Relaxed point defects in BaSr2Mg2Cu2As2P2 (P-3)

Each is one defect in a periodic cell, named by the atoms that it adds and removes. Nearby atoms may have rearranged, and its site needn't be the most stable one. Unless it was free, the lattice is the bulk crystal's, which may come from another functional.

Cu in place of one As atom (As17Ba9Cu19Mg18P18Sr18, charge -1, atomic moments summing to 0.3 μB), relaxed in r2SCAN:
99
Lattice="11.1059 6.412 0 0 12.824 0 0 0 16.2532" pbc="T T T"
Mg 4.957 4.266 0.943
Mg 1.24 6.375 0.939
Mg 8.625 6.376 0.945
Mg 4.91 8.565 0.944
Mg 8.669 10.701 0.94
Mg 1.312 10.808 0.914
Mg 8.624 14.978 0.936
Mg 1.19 2.035 0.99
Mg 4.881 12.746 0.958
As 2.505 4.23 1.763
As 6.139 6.437 1.773
As 2.43 8.541 1.757
As 9.808 8.515 1.77
As 6.233 10.659 1.763
As 9.865 12.865 1.778
As 6.144 14.913 1.762
As 9.94 17.103 1.763
Cu 2.493 12.897 1.943
Ba 0.003 4.24 3.829
Ba 7.402 4.273 3.838
Sr 3.696 6.416 3.843
Sr 0.01 8.558 3.815
Sr 7.388 8.554 3.824
Ba 3.7 10.717 3.808
Sr 7.385 12.809 3.83
Sr 11.086 6.434 3.87
Sr 3.701 14.957 3.861
Cu 2.471 12.868 5.898
Cu 2.476 4.255 5.985
P 4.919 4.25 5.984
P 1.211 6.434 5.965
P 8.608 6.438 5.99
Cu 6.183 6.45 5.971
Cu 2.426 8.553 5.967
P 4.957 8.552 5.982
Cu 9.825 8.562 5.998
P 1.207 10.638 6.004
Cu 6.181 10.666 5.973
P 8.614 10.657 5.974
P 4.931 12.844 6.018
Cu 9.884 12.845 5.961
Cu 6.138 14.956 5.98
P 8.668 14.952 5.973
Cu 9.892 17.048 5.976
P 1.248 2.168 6.058
Sr 0 4.28 8.113
Sr 7.404 4.282 8.104
Ba 3.704 6.418 8.121
Sr 0.004 8.547 8.139
Sr 7.397 8.554 8.141
Sr 3.691 10.709 8.083
Ba 0.012 12.822 8.117
Ba 7.413 12.825 8.126
Sr 3.692 14.948 8.134
Cu 1.213 2.178 10.28
P 2.444 4.283 10.275
Cu 4.975 4.274 10.279
Cu 1.227 6.385 10.281
P 6.191 6.39 10.273
Cu 8.63 6.387 10.278
P 2.489 8.58 10.274
Cu 4.914 8.593 10.275
P 9.89 8.579 10.276
Cu 1.278 10.686 10.28
P 6.144 10.69 10.263
Cu 8.683 10.686 10.279
P 2.49 12.8 10.276
Cu 4.928 12.795 10.278
P 9.899 12.799 10.274
P 6.192 14.998 10.271
Cu 8.618 15.008 10.279
P 9.841 17.105 10.269
Sr 0.009 4.268 12.426
Sr 7.403 4.275 12.426
Sr 3.708 6.408 12.408
Ba 0.003 8.544 12.409
Ba 7.405 8.546 12.413
Sr 3.708 10.692 12.418
Sr 0.01 12.825 12.408
Sr 7.416 12.827 12.396
Ba 3.703 14.949 12.417
As 1.27 10.725 14.431
As 4.975 12.766 14.428
As 1.19 2.116 14.476
As 4.958 4.29 14.47
As 1.259 6.361 14.471
As 8.648 6.365 14.47
As 4.893 8.551 14.47
As 8.677 10.718 14.463
As 8.603 14.97 14.471
Mg 2.478 4.221 15.313
Mg 6.162 6.428 15.301
Mg 2.433 8.547 15.296
Mg 9.846 8.529 15.309
Mg 6.205 10.668 15.302
Mg 9.882 12.853 15.3
Mg 6.142 14.918 15.303
Mg 9.918 17.084 15.297
Mg 2.512 12.841 15.351

Cu in place of one Ba atom (As18Ba8Cu19Mg18P18Sr18, charge -1), relaxed in r2SCAN:
99
Lattice="11.1059 6.412 0 0 12.824 0 0 0 16.2532" pbc="T T T"
Mg 1.232 2.106 0.942
Mg 1.258 6.418 0.944
Mg 8.614 10.702 0.942
Mg 4.936 4.29 0.968
Mg 8.653 6.408 0.968
Mg 4.913 8.561 0.968
Mg 1.254 10.697 0.966
Mg 4.937 12.799 0.968
Mg 8.624 14.955 0.97
As 2.442 4.259 1.802
As 6.154 6.455 1.801
As 2.445 8.523 1.79
As 9.881 8.578 1.8
As 6.199 10.68 1.786
As 2.458 12.848 1.787
As 9.888 12.802 1.803
As 6.139 14.926 1.802
As 9.918 17.092 1.8
Cu 0 4.278 2.077
Ba 7.407 17.085 3.845
Sr 0.011 0.086 3.886
Sr 3.618 2.164 3.867
Sr 3.62 6.378 3.887
Sr 0.005 8.458 3.866
Sr 7.469 8.602 3.865
Ba 3.71 10.679 3.864
Sr 7.471 12.769 3.887
Cu 2.368 4.254 5.938
Cu 9.899 8.637 5.942
Cu 9.936 12.741 5.938
P 1.258 2.138 6.037
P 4.9 4.238 5.962
P 1.211 6.424 6.028
Cu 6.186 6.447 5.96
P 8.625 6.442 5.958
Cu 2.412 8.528 5.998
P 4.972 8.541 5.989
P 1.212 10.649 5.984
Cu 6.208 10.648 6
P 8.628 10.652 6.029
P 4.916 12.848 5.99
Cu 2.477 12.869 6
P 8.679 14.938 5.969
Cu 6.121 14.952 5.961
Cu 9.897 17.056 5.961
Sr 3.68 2.162 8.12
Sr -0.001 4.276 8.052
Sr 7.404 4.273 8.08
Ba 3.696 6.395 8.112
Ba 11.092 6.428 8.111
Sr 7.436 8.558 8.12
Sr 3.705 10.69 8.103
Ba 7.426 12.829 8.111
Sr 11.097 14.931 8.121
Cu 1.212 2.179 10.28
P 2.438 4.285 10.29
Cu 4.983 4.282 10.281
Cu 1.217 6.38 10.281
P 6.193 6.389 10.281
Cu 8.622 6.382 10.282
P 2.489 8.584 10.281
Cu 4.92 8.587 10.273
P 9.892 8.582 10.298
Cu 1.274 10.691 10.271
P 6.139 10.698 10.274
Cu 8.686 10.692 10.279
P 2.486 12.803 10.281
Cu 4.924 12.803 10.273
P 9.889 12.803 10.298
P 6.192 15.003 10.283
Cu 8.618 15.005 10.283
P 9.837 17.107 10.274
Ba 3.7 2.146 12.413
Sr 0.003 4.276 12.414
Sr 7.409 4.278 12.432
Sr 3.703 6.411 12.398
Ba 7.399 8.563 12.415
Sr 3.708 10.691 12.414
Sr 0.002 12.823 12.398
Sr 7.406 12.821 12.398
Ba 11.1 14.973 12.414
As 1.194 2.133 14.468
As 4.958 4.31 14.494
As 1.257 6.379 14.47
As 8.658 6.38 14.495
As 4.893 8.552 14.479
As 1.258 10.72 14.478
As 8.655 10.723 14.468
As 4.956 12.789 14.479
As 8.598 14.963 14.496
Mg 2.474 4.253 15.314
Mg 6.175 6.44 15.328
Mg 2.447 8.547 15.306
Mg 9.854 8.556 15.314
Mg 6.18 10.669 15.304
Mg 2.479 12.841 15.304
Mg 9.885 12.838 15.314
Mg 6.144 14.952 15.329
Mg 9.893 17.082 15.327

Cu in place of one Sr atom (As18Ba9Cu19Mg18P18Sr17, charge -1), loosely relaxed in r2SCAN:
99
Lattice="11.1059 6.412 0 0 12.824 0 0 0 16.2532" pbc="T T T"
Mg 1.223 2.202 0.913
Mg 8.581 6.371 0.911
Mg 1.3 10.657 0.91
Mg 8.659 10.702 0.943
Mg 4.937 12.797 0.945
Mg 8.616 14.978 0.944
Mg 4.965 4.281 0.97
Mg 1.225 6.378 0.971
Mg 4.913 8.572 0.97
As 9.839 8.488 1.732
As 2.429 12.874 1.73
As 9.943 17.107 1.727
As 2.512 4.272 1.787
As 6.142 6.448 1.786
As 2.446 8.506 1.787
As 6.205 10.679 1.803
As 9.859 12.859 1.804
As 6.146 14.935 1.806
Cu 0.001 0.001 1.998
Sr 3.634 2.109 3.868
Ba 0.013 4.153 3.864
Sr 3.698 6.41 3.884
Sr 7.451 8.503 3.87
Sr 0.006 8.612 3.868
Ba 3.604 10.724 3.866
Sr 7.401 12.824 3.863
Ba 7.503 17.154 3.863
Cu 2.49 4.236 6.011
P 4.926 4.243 5.964
P 1.21 6.422 5.969
Cu 6.183 6.439 6.013
Cu 2.42 8.54 6.015
P 4.959 8.55 5.982
Cu 9.861 8.483 6.003
Cu 6.182 10.648 5.96
P 8.621 10.639 5.97
P 4.905 12.848 5.968
Cu 9.89 12.844 5.96
Cu 2.414 12.857 6.003
Cu 6.13 14.963 5.96
P 8.676 14.958 5.969
Cu 9.928 17.117 6.005
P 1.289 2.171 6.121
P 8.569 6.433 6.118
P 1.237 10.611 6.118
Ba 0.001 0.004 8.106
Ba 3.701 6.413 8.126
Sr 7.412 8.552 8.141
Sr 3.691 10.698 8.102
Sr 11.104 10.675 8.105
Ba 7.403 12.823 8.109
Sr 3.7 14.957 8.143
Sr 11.099 14.968 8.141
Sr 7.418 17.103 8.103
Cu 1.215 2.174 10.285
P 2.439 4.289 10.288
Cu 4.979 4.284 10.281
Cu 1.222 6.386 10.282
P 6.183 6.391 10.296
Cu 8.625 6.387 10.285
P 2.491 8.58 10.296
Cu 4.915 8.586 10.281
P 9.89 8.589 10.302
Cu 1.275 10.692 10.283
P 6.139 10.699 10.274
Cu 8.68 10.696 10.282
P 2.491 12.803 10.303
Cu 4.924 12.799 10.283
P 9.888 12.804 10.28
P 6.191 14.995 10.28
Cu 8.616 14.998 10.283
P 9.838 17.104 10.295
Ba 3.702 2.153 12.414
Sr 0.003 4.278 12.416
Sr 7.407 4.277 12.417
Sr 3.704 6.411 12.403
Ba 7.396 8.563 12.413
Sr 3.708 10.688 12.415
Sr 0 12.822 12.387
Sr 7.405 12.823 12.4
Ba 11.102 14.968 12.414
As 8.641 6.367 14.448
As 1.276 10.712 14.446
As 1.189 2.157 14.45
As 4.966 4.305 14.48
As 1.246 6.369 14.482
As 4.893 8.561 14.482
As 8.661 10.726 14.474
As 4.958 12.787 14.475
As 8.594 14.964 14.476
Mg 2.501 4.267 15.301
Mg 6.156 6.444 15.3
Mg 2.447 8.521 15.301
Mg 9.839 8.528 15.283
Mg 6.192 10.671 15.316
Mg 2.464 12.86 15.283
Mg 9.875 12.854 15.317
Mg 6.145 14.951 15.318
Mg 9.908 17.086 15.281

Cu in place of one Mg atom (As18Ba9Cu19Mg17P18Sr18, charge -1), relaxed in r2SCAN:
99
Lattice="11.1059 6.412 0 0 12.824 0 0 0 16.2532" pbc="T T T"
Mg 1.223 2.178 0.947
Mg 4.937 4.289 0.947
Mg 8.638 6.38 0.945
Mg 1.274 10.671 0.946
Mg 8.678 10.724 0.947
Mg 4.932 12.795 0.945
Mg 8.628 14.95 0.947
Mg 4.887 8.564 0.95
Cu 1.226 6.391 1.291
As 2.484 4.321 1.773
As 6.156 6.451 1.779
As 2.416 8.47 1.788
As 9.844 8.516 1.78
As 6.214 10.682 1.779
As 2.449 12.863 1.778
As 9.908 12.864 1.779
As 6.142 14.926 1.778
As 9.917 17.091 1.778
Sr 3.685 2.149 3.805
Ba 0.014 4.283 3.8
Sr 3.669 6.412 3.801
Sr 11.102 6.412 3.833
Sr 0.008 8.516 3.786
Sr 7.398 8.547 3.816
Ba 3.699 10.657 3.812
Sr 7.419 12.822 3.827
Ba 7.406 17.087 3.82
P 1.262 2.131 5.98
Cu 2.483 4.242 5.968
P 4.916 4.238 5.972
P 1.211 6.429 5.995
Cu 6.176 6.436 5.963
P 8.615 6.435 5.969
Cu 2.419 8.539 5.969
P 4.967 8.542 5.982
Cu 9.835 8.55 5.965
P 1.212 10.649 5.972
Cu 6.185 10.652 5.964
P 8.619 10.651 5.973
Cu 2.482 12.849 5.963
P 4.911 12.843 5.965
Cu 9.886 12.847 5.97
Cu 6.119 14.95 5.964
P 8.67 14.953 5.982
Cu 9.895 17.049 5.965
Sr 3.699 2.137 8.135
Sr -0.001 4.278 8.101
Sr 7.404 4.277 8.097
Ba 3.702 6.414 8.121
Ba 11.104 6.414 8.118
Sr 0 8.542 8.141
Sr 7.404 8.55 8.136
Sr 3.703 10.69 8.096
Ba 7.397 12.823 8.118
P 2.439 4.272 10.232
P 2.492 8.597 10.246
P 9.882 12.803 10.248
P 9.83 17.115 10.248
Cu 1.218 2.167 10.272
Cu 4.982 4.275 10.269
Cu 1.217 6.384 10.274
P 6.196 6.392 10.269
Cu 8.623 6.392 10.278
Cu 4.92 8.599 10.272
P 9.885 8.577 10.269
Cu 1.285 10.701 10.265
P 6.138 10.699 10.269
Cu 8.672 10.691 10.269
P 2.488 12.807 10.278
Cu 4.921 12.803 10.287
P 6.186 14.995 10.278
Cu 8.61 15 10.268
Ba 3.688 2.168 12.441
Sr 3.714 6.413 12.389
Ba 7.398 8.571 12.433
Sr 3.699 10.678 12.448
Sr 11.104 10.681 12.407
Sr 0.006 12.822 12.42
Sr 7.427 12.824 12.43
Ba 11.091 14.993 12.398
Sr 7.407 17.094 12.439
As 1.265 6.36 14.249
As 1.193 2.159 14.485
As 4.952 4.313 14.483
As 8.656 6.369 14.469
As 4.872 8.552 14.489
As 1.272 10.691 14.487
As 8.684 10.736 14.486
As 4.953 12.785 14.472
As 8.617 14.946 14.486
Mg 6.167 6.443 15.307
Mg 9.847 8.541 15.307
Mg 6.202 10.663 15.309
Mg 2.457 12.85 15.307
Mg 6.155 14.957 15.306
Mg 9.902 17.073 15.305
Mg 2.424 4.383 15.356
Mg 2.372 8.392 15.362
Mg 10.044 12.844 15.358

One interstitial Cu atom (As42Ba21Cu43Mg42P42Sr42, charge +1), relaxed in r2SCAN:
232
Lattice="0 0 16.2532 18.5098 -6.412 0 14.8079 12.824 0" pbc="T T T"
Mg 19.572 -4.265 0.906
Mg 8.68 -2.128 0.946
Mg 16.05 -2.107 0.945
Mg 23.539 -1.996 0.906
Mg 5.011 -0.153 0.907
Mg 19.746 -0.053 0.913
Mg 8.59 2.16 0.913
Mg 23.415 2.169 0.946
Mg 8.659 6.387 0.945
Mg 30.836 6.37 0.946
Mg 19.712 8.541 0.946
Mg 16.084 10.715 0.913
Mg 12.314 -4.258 0.951
Mg 12.32 -0.023 0.952
Mg 16.02 2.15 0.952
Mg 12.361 4.285 0.952
Mg 19.771 4.269 0.953
Mg 27.174 4.288 0.951
Mg 16.039 6.387 0.952
Mg 23.443 6.38 0.951
Mg 12.329 8.576 0.952
Cu 3.7 2.137 1.095
As 17.193 -4.305 1.794
As 21.052 -2.208 1.765
As 13.603 -2.136 1.783
As 17.278 0.031 1.779
As 2.49 0.1 1.765
As 9.823 0.058 1.783
As 24.693 0.085 1.794
As 6.071 2.108 1.765
As 13.545 2.1 1.784
As 20.949 2.067 1.783
As 9.896 4.255 1.779
As 17.319 4.268 1.784
As 24.723 4.269 1.785
As 20.96 6.437 1.784
As 13.555 6.453 1.784
As 28.362 6.452 1.784
As 9.857 8.521 1.783
As 17.246 8.536 1.78
As 24.653 8.513 1.784
As 21.043 10.631 1.794
As 13.647 10.698 1.783
Sr 14.784 -4.275 3.842
Ba 11.097 -2.135 3.842
Sr 11.104 2.137 3.833
Sr 18.507 2.136 3.832
Sr 25.925 2.155 3.843
Ba 14.806 4.274 3.841
Ba 22.212 4.265 3.843
Ba 29.621 4.279 3.842
Sr 14.807 8.548 3.832
Sr 22.221 8.527 3.842
Sr 18.487 -6.402 3.881
Ba 18.499 -2.143 3.86
Sr 7.405 -0.026 3.88
Sr 14.805 0.001 3.853
Sr 22.231 0.012 3.879
Ba 7.403 4.284 3.861
Sr 11.108 6.411 3.852
Sr 18.507 6.409 3.853
Sr 25.913 6.41 3.851
Ba 18.517 10.68 3.861
Sr 3.701 2.136 4.068
P 12.369 -4.275 5.985
Cu 17.219 -4.274 5.989
P 19.765 -4.272 6.013
P 8.621 -2.172 5.986
Cu 13.587 -2.171 5.976
P 16.022 -2.167 5.983
Cu 20.98 -2.142 6.015
Cu 2.469 0.009 6.016
P 4.923 0.015 6.011
Cu 9.887 0.035 5.979
P 12.32 0.027 5.983
Cu 17.289 0.037 5.977
P 19.726 0.026 5.981
Cu 24.704 0.043 5.989
Cu 6.159 2.132 6.015
P 8.67 2.135 5.982
Cu 13.529 2.133 5.974
P 16.075 2.137 5.982
Cu 20.929 2.132 5.978
P 23.482 2.136 5.985
Cu 28.341 2.136 5.976
Cu 9.894 4.241 5.976
P 12.323 4.244 5.983
Cu 17.291 4.242 5.974
P 19.726 4.242 5.984
Cu 24.703 4.241 5.977
P 27.135 4.247 5.985
P 4.927 4.253 6.013
P 8.622 6.44 5.982
Cu 13.592 6.446 5.975
P 16.025 6.441 5.981
Cu 20.992 6.443 5.977
P 23.429 6.434 5.984
Cu 28.394 6.448 5.978
P 30.83 6.443 5.985
P 12.375 8.548 5.983
Cu 17.227 8.544 5.977
P 19.776 8.546 5.983
Cu 24.639 8.543 5.977
Cu 13.592 10.649 5.978
Cu 21.002 10.637 5.989
P 16.024 10.659 5.983
Sr 11.105 -2.139 8.111
Sr 18.497 -2.134 8.124
Ba 7.414 -0.009 8.145
Ba 14.804 0.002 8.129
Ba 22.213 0.013 8.145
Sr 7.412 4.284 8.124
Sr 14.807 4.274 8.107
Sr 22.211 4.274 8.11
Sr 29.615 4.274 8.11
Ba 11.109 6.412 8.129
Ba 18.508 6.408 8.129
Ba 25.913 6.411 8.131
Ba 33.305 6.407 8.146
Sr 18.513 10.674 8.124
Sr 14.801 -4.275 8.154
Sr 3.702 2.138 8.185
Sr 11.109 2.138 8.152
Sr 18.505 2.141 8.151
Sr 25.915 2.142 8.153
Sr 14.806 8.545 8.152
Sr 22.214 8.543 8.154
Cu 12.317 -4.24 10.281
P 17.287 -4.244 10.276
Cu 19.719 -4.237 10.286
Cu 8.685 -2.141 10.284
P 13.538 -2.136 10.272
Cu 16.078 -2.132 10.282
P 20.941 -2.133 10.281
P 2.483 -0.031 10.28
Cu 4.922 -0.045 10.285
P 9.891 -0.029 10.278
Cu 12.323 -0.038 10.282
P 17.286 -0.026 10.275
Cu 19.72 -0.032 10.283
P 24.699 -0.022 10.277
P 6.187 2.167 10.279
Cu 8.619 2.174 10.284
P 13.589 2.168 10.275
Cu 16.021 2.171 10.282
P 20.99 2.17 10.276
Cu 23.426 2.178 10.284
P 28.4 2.167 10.272
Cu 4.986 4.283 10.286
P 9.84 4.279 10.274
Cu 12.389 4.28 10.282
P 17.24 4.274 10.275
Cu 19.784 4.278 10.282
P 24.646 4.277 10.273
Cu 27.195 4.276 10.281
Cu 8.627 6.388 10.282
P 13.59 6.385 10.275
Cu 16.023 6.373 10.281
P 20.993 6.381 10.273
Cu 23.432 6.375 10.281
P 28.395 6.383 10.275
Cu 30.824 6.375 10.283
Cu 12.32 8.586 10.283
P 17.292 8.573 10.274
Cu 19.728 8.575 10.283
P 24.696 8.577 10.273
P 13.537 10.686 10.277
Cu 16.085 10.683 10.284
P 20.945 10.682 10.276
Ba 14.799 -4.275 12.411
Sr 11.108 -2.138 12.425
Sr 18.493 -2.131 12.413
Sr 7.414 -0.007 12.392
Sr 14.801 0.004 12.405
Sr 22.211 0.015 12.392
Ba 3.702 2.137 12.399
Ba 11.108 2.14 12.413
Ba 18.505 2.138 12.415
Ba 25.917 2.145 12.412
Sr 7.415 4.286 12.412
Sr 14.807 4.275 12.428
Sr 22.209 4.278 12.425
Sr 29.613 4.272 12.426
Sr 11.111 6.415 12.405
Sr 18.508 6.405 12.404
Sr 25.913 6.412 12.406
Sr 33.304 6.406 12.392
Ba 14.809 8.546 12.414
Ba 22.215 8.541 12.412
Sr 18.512 10.671 12.413
As 19.67 -4.271 14.461
As 8.675 -2.107 14.472
As 16.055 -2.093 14.471
As 23.484 -2.077 14.46
As 4.967 -0.065 14.462
As 19.761 -0.055 14.469
As 12.345 -0.037 14.479
As 8.58 2.149 14.467
As 15.996 2.145 14.479
As 23.398 2.155 14.472
As 12.368 4.308 14.479
As 19.77 4.299 14.479
As 27.175 4.309 14.477
As 8.668 6.376 14.471
As 16.056 6.369 14.479
As 23.46 6.369 14.477
As 30.856 6.363 14.472
As 19.696 8.539 14.471
As 12.303 8.561 14.479
As 27.102 8.557 14.476
As 16.079 10.73 14.469
Mg 17.195 -4.285 15.286
Mg 21.009 -2.175 15.271
Mg 13.584 -2.15 15.309
Mg 2.483 0.047 15.271
Mg 9.864 0.035 15.302
Mg 17.274 0.032 15.301
Mg 24.709 0.074 15.285
Mg 6.12 2.128 15.271
Mg 13.545 2.122 15.311
Mg 20.949 2.114 15.302
Mg 28.364 2.132 15.309
Mg 9.898 4.258 15.301
Mg 17.3 4.259 15.312
Mg 24.708 4.264 15.309
Mg 13.573 6.442 15.311
Mg 20.98 6.428 15.309
Mg 28.375 6.443 15.309
Mg 17.246 8.533 15.301
Mg 24.654 8.528 15.309
Mg 21.025 10.623 15.286
Mg 13.606 10.674 15.302

One Cu vacancy (As42Ba21Cu41Mg42P42Sr42, charge -1), relaxed in r2SCAN:
230
Lattice="0 0 16.2532 18.5098 -6.412 0 14.8079 12.824 0" pbc="T T T"
Mg 12.315 -4.261 0.942
Mg 16.077 -2.127 0.944
Mg 12.342 -0.039 0.938
Mg 19.746 -0.036 0.947
Mg 8.601 2.147 0.949
Mg 16.014 2.162 0.935
Mg 23.42 2.153 0.943
Mg 12.362 4.282 0.938
Mg 19.773 4.292 0.944
Mg 27.177 4.287 0.943
Mg 8.634 6.377 0.943
Mg 23.444 6.381 0.945
Mg 12.316 8.568 0.947
Mg 19.718 -4.257 0.964
Mg 8.65 -2.124 0.956
Mg 4.924 -0.033 0.973
Mg 4.958 4.28 0.958
Mg 16.044 6.394 0.952
Mg 30.857 6.378 0.956
Mg 19.709 8.577 0.972
Mg 16.071 10.706 0.97
As 17.251 -4.314 1.788
As 21.023 -2.151 1.79
As 6.197 -2.143 1.805
As 13.623 -2.15 1.77
As 2.445 0.048 1.802
As 9.863 0.039 1.771
As 24.663 0.041 1.775
As 17.255 0.054 1.762
As 6.131 2.101 1.79
As 13.543 2.098 1.767
As 20.949 2.105 1.774
As 9.911 4.261 1.773
As 17.319 4.273 1.772
As 24.725 4.266 1.775
As 13.552 6.444 1.768
As 20.963 6.455 1.778
As 28.367 6.452 1.775
As 9.842 8.512 1.773
As 17.247 8.529 1.802
As 24.651 8.515 1.776
As 13.618 10.679 1.789
Sr 14.818 -4.276 3.831
Ba 11.11 -2.14 3.836
Ba 18.493 -2.112 3.828
Sr 7.42 0 3.849
Sr 14.809 -0.004 3.846
Sr 11.107 2.137 3.829
Sr 18.509 2.141 3.826
Sr 25.912 2.132 3.829
Ba 7.398 4.266 3.839
Ba 14.806 4.266 3.83
Ba 22.212 4.277 3.84
Ba 29.617 4.272 3.839
Sr 11.094 6.403 3.847
Sr 25.917 6.409 3.849
Sr 14.788 8.521 3.828
Sr 22.204 8.558 3.835
Sr 0.043 -0.006 3.943
Sr 22.208 -0.005 3.85
Sr 3.671 2.084 3.949
Sr 18.507 6.425 3.853
Ba 18.455 10.758 3.964
P 12.38 -4.282 5.977
Cu 17.222 -4.227 5.973
P 19.686 -4.117 6.005
Cu 6.245 -2.158 5.969
P 8.663 -2.186 5.99
Cu 13.587 -2.167 5.97
P 15.995 -2.146 5.969
Cu 20.959 -2.108 5.969
P 5.106 0.027 5.957
Cu 9.904 0.036 5.973
P 12.326 0.027 5.978
Cu 17.285 0.046 5.97
Cu 24.691 0.026 5.972
P 19.723 0.07 5.973
Cu 6.205 2.138 5.976
Cu 13.534 2.129 5.972
P 16.073 2.132 5.977
P 23.478 2.137 5.978
Cu 28.325 2.119 5.969
P 8.708 2.153 5.984
Cu 20.931 2.15 5.97
P 4.92 4.25 5.98
Cu 9.9 4.243 5.972
P 12.326 4.238 5.981
Cu 17.288 4.229 5.971
Cu 24.704 4.237 5.971
P 27.131 4.239 5.979
P 19.726 4.254 5.976
P 8.611 6.432 5.98
Cu 13.576 6.42 5.971
P 16.018 6.378 5.986
P 23.436 6.438 5.977
Cu 28.406 6.446 5.971
P 30.833 6.438 5.982
Cu 20.995 6.453 5.971
P 12.323 8.508 5.967
Cu 17.184 8.469 5.968
P 19.786 8.549 5.977
Cu 24.654 8.54 5.971
P 15.918 10.471 5.985
Cu 13.543 10.583 5.975
Ba 0.093 -0.013 7.996
Sr 3.676 2.081 8.023
Sr 18.488 10.722 8.007
Sr 14.824 -4.281 8.136
Sr 11.115 -2.145 8.104
Sr 18.501 -2.119 8.101
Ba 7.441 -0.003 8.132
Ba 14.808 -0.002 8.127
Ba 22.208 -0.005 8.121
Sr 11.111 2.137 8.148
Sr 18.511 2.142 8.142
Sr 25.912 2.133 8.142
Sr 7.399 4.267 8.102
Sr 14.809 4.264 8.106
Sr 22.212 4.277 8.101
Sr 29.625 4.272 8.097
Ba 11.098 6.402 8.129
Ba 18.508 6.418 8.12
Ba 25.92 6.409 8.123
Sr 14.791 8.515 8.142
Sr 22.213 8.554 8.138
P 17.305 -4.264 10.246
Cu 19.732 -4.247 10.236
P 2.493 -0.03 10.233
Cu 4.921 -0.038 10.242
Cu 30.868 6.376 10.237
P 13.554 10.695 10.247
Cu 16.091 10.689 10.24
Cu 12.33 -4.244 10.278
Cu 8.685 -2.141 10.282
P 13.546 -2.143 10.272
Cu 16.096 -2.148 10.275
P 20.948 -2.142 10.262
P 9.9 -0.034 10.287
Cu 12.328 -0.044 10.285
P 17.292 -0.028 10.278
Cu 19.728 -0.038 10.279
P 24.694 -0.033 10.268
P 6.181 2.16 10.261
Cu 8.613 2.173 10.284
P 13.592 2.164 10.276
Cu 16.028 2.167 10.284
P 20.994 2.168 10.271
Cu 23.424 2.168 10.277
P 28.401 2.165 10.272
Cu 4.967 4.256 10.254
P 9.837 4.272 10.279
Cu 12.387 4.277 10.285
P 17.244 4.274 10.274
Cu 19.787 4.281 10.278
P 24.648 4.274 10.27
Cu 27.203 4.273 10.276
Cu 8.619 6.374 10.28
P 13.589 6.38 10.279
Cu 16.028 6.375 10.28
P 20.996 6.386 10.268
Cu 23.433 6.377 10.278
P 28.41 6.38 10.265
Cu 12.323 8.592 10.275
P 17.295 8.584 10.261
Cu 19.716 8.606 10.254
P 24.7 8.573 10.276
P 20.942 10.688 10.259
Ba 14.822 -4.288 12.401
Sr 18.521 -2.152 12.41
Sr 11.107 -2.144 12.424
Sr 0.007 -0.001 12.374
Sr 7.392 -0.003 12.398
Sr 14.812 -0.006 12.399
Sr 22.214 -0.012 12.395
Ba 3.7 2.13 12.393
Ba 11.105 2.134 12.412
Ba 18.516 2.139 12.411
Ba 25.913 2.136 12.408
Sr 7.391 4.268 12.417
Sr 14.81 4.278 12.422
Sr 22.212 4.276 12.419
Sr 29.628 4.282 12.412
Sr 11.107 6.414 12.401
Sr 18.513 6.423 12.397
Sr 25.917 6.41 12.398
Ba 14.814 8.563 12.403
Ba 22.201 8.552 12.408
Sr 18.508 10.69 12.406
As 19.702 -4.271 14.474
As 8.658 -2.105 14.477
As 16.077 -2.108 14.467
As 23.471 -2.11 14.472
As 4.944 -0.044 14.48
As 12.357 -0.048 14.467
As 19.762 -0.046 14.47
As 8.587 2.139 14.472
As 15.998 2.148 14.464
As 23.402 2.143 14.468
As 12.366 4.306 14.468
As 19.773 4.312 14.469
As 27.179 4.307 14.467
As 8.651 6.366 14.468
As 16.059 6.379 14.473
As 23.46 6.371 14.469
As 30.872 6.368 14.472
As 12.299 8.559 14.469
As 19.696 8.562 14.479
As 27.107 8.552 14.467
As 16.072 10.726 14.478
Mg 17.254 -4.295 15.31
Mg 13.606 -2.16 15.297
Mg 21.004 -2.16 15.311
Mg 2.466 0.033 15.318
Mg 9.872 0.026 15.302
Mg 17.278 0.032 15.298
Mg 24.676 0.024 15.302
Mg 6.134 2.117 15.315
Mg 13.545 2.119 15.295
Mg 20.949 2.123 15.301
Mg 28.356 2.119 15.299
Mg 9.892 4.251 15.3
Mg 17.302 4.266 15.3
Mg 24.706 4.258 15.299
Mg 13.575 6.442 15.3
Mg 28.39 6.44 15.302
Mg 20.976 6.451 15.307
Mg 17.248 8.545 15.319
Mg 24.652 8.537 15.302
Mg 13.605 10.671 15.313
Mg 20.994 10.672 15.322
